Relaxed structures from a DFT study of the reaction AlH(CH3)2F* → Al(CH3)2F* + H* on Al-terminated RuAl(100) precovered with 13.0 F per nm²

They can include metastable forms and reference structures, such as a clean host or a free molecule. Learned potentials proposed many of the starting structures, and made any amorphous part.

A slab (Al48F14Ru36), relaxed in rev-vdW-DF2 with the first 48 atoms held:
98
Lattice="10.7907 0 0 -4.1503 9.9606 0 0 0 27.5" pbc="T T F"
Al 0 0 6
Al 4.15 0.83 6
Al 8.3 1.66 6
Al 1.66 2.49 6
Al 5.81 3.32 6
Al -0.83 4.15 6
Al 3.32 4.98 6
Al 7.471 5.81 6
Al 0.83 6.64 6
Al 4.98 7.471 6
Al -1.66 8.3 6
Al 2.49 9.131 6
Ru 2.075 0.415 7.496
Ru 6.225 1.245 7.496
Ru -0.415 2.075 7.496
Ru 3.735 2.905 7.496
Ru 7.886 3.735 7.496
Ru 1.245 4.565 7.496
Ru 5.395 5.395 7.496
Ru -1.245 6.225 7.496
Ru 2.905 7.056 7.496
Ru 7.055 7.886 7.496
Ru 0.415 8.716 7.496
Ru 4.565 9.546 7.496
Al 0 0 8.993
Al 4.15 0.83 8.993
Al 8.3 1.66 8.993
Al 1.66 2.49 8.993
Al 5.81 3.32 8.993
Al -0.83 4.15 8.993
Al 3.32 4.98 8.993
Al 7.471 5.81 8.993
Al 0.83 6.64 8.993
Al 4.98 7.471 8.993
Al -1.66 8.3 8.993
Al 2.49 9.131 8.993
Ru 2.075 0.415 10.489
Ru 6.225 1.245 10.489
Ru -0.415 2.075 10.489
Ru 3.735 2.905 10.489
Ru 7.886 3.735 10.489
Ru 1.245 4.565 10.489
Ru 5.395 5.395 10.489
Ru -1.245 6.225 10.489
Ru 2.905 7.056 10.489
Ru 7.055 7.886 10.489
Ru 0.415 8.716 10.489
Ru 4.565 9.546 10.489
Al 8.3 1.624 11.917
Al -0.81 4.182 11.923
Al 0.811 6.662 11.945
Al 0.021 0.062 11.952
Al 4.184 0.82 11.966
Al 1.632 2.533 12.022
Al 5.846 3.283 11.979
Al 3.301 4.958 11.979
Al 7.459 5.812 12.007
Al 4.918 7.438 11.996
Al -1.666 8.314 12.004
Al 2.525 9.088 11.995
Ru 2.062 0.447 13.466
Ru 6.381 1.147 13.522
Ru -0.546 2.164 13.499
Ru 3.765 2.9 13.478
Ru 8.019 3.66 13.465
Ru 1.166 4.663 13.522
Ru 5.387 5.353 13.475
Ru -1.249 6.24 13.47
Ru 2.815 6.973 13.517
Ru 6.936 7.969 13.453
Ru 0.472 8.685 13.506
Ru 4.681 9.545 13.483
Al 4.191 0.818 14.697
Al 5.877 3.291 14.808
Al 7.399 5.866 14.945
Al 1.69 2.582 14.97
Al 3.267 4.841 15.037
Al -1.784 8.38 14.973
Al 0.196 0.267 15.263
Al -1.008 4.369 15.336
Al 0.567 6.825 15.346
Al 4.883 7.034 15.292
Al 2.645 8.944 15.266
Al 8.107 1.722 15.636
F 9.48 0.553 16.227
F 1.009 1.606 16.328
F 2.488 3.676 16.259
F 8.43 5.271 16.303
F 6.367 6.707 16.284
F -0.818 7.711 16.338
F 4.147 8.303 16.27
F -3.041 9.012 16.265
F 6.999 0.422 16.43
F 6.682 2.883 16.372
F 9.279 2.963 16.423
F 0.212 5.322 16.39
F 3.96 5.776 16.399
F 1.677 7.826 16.416
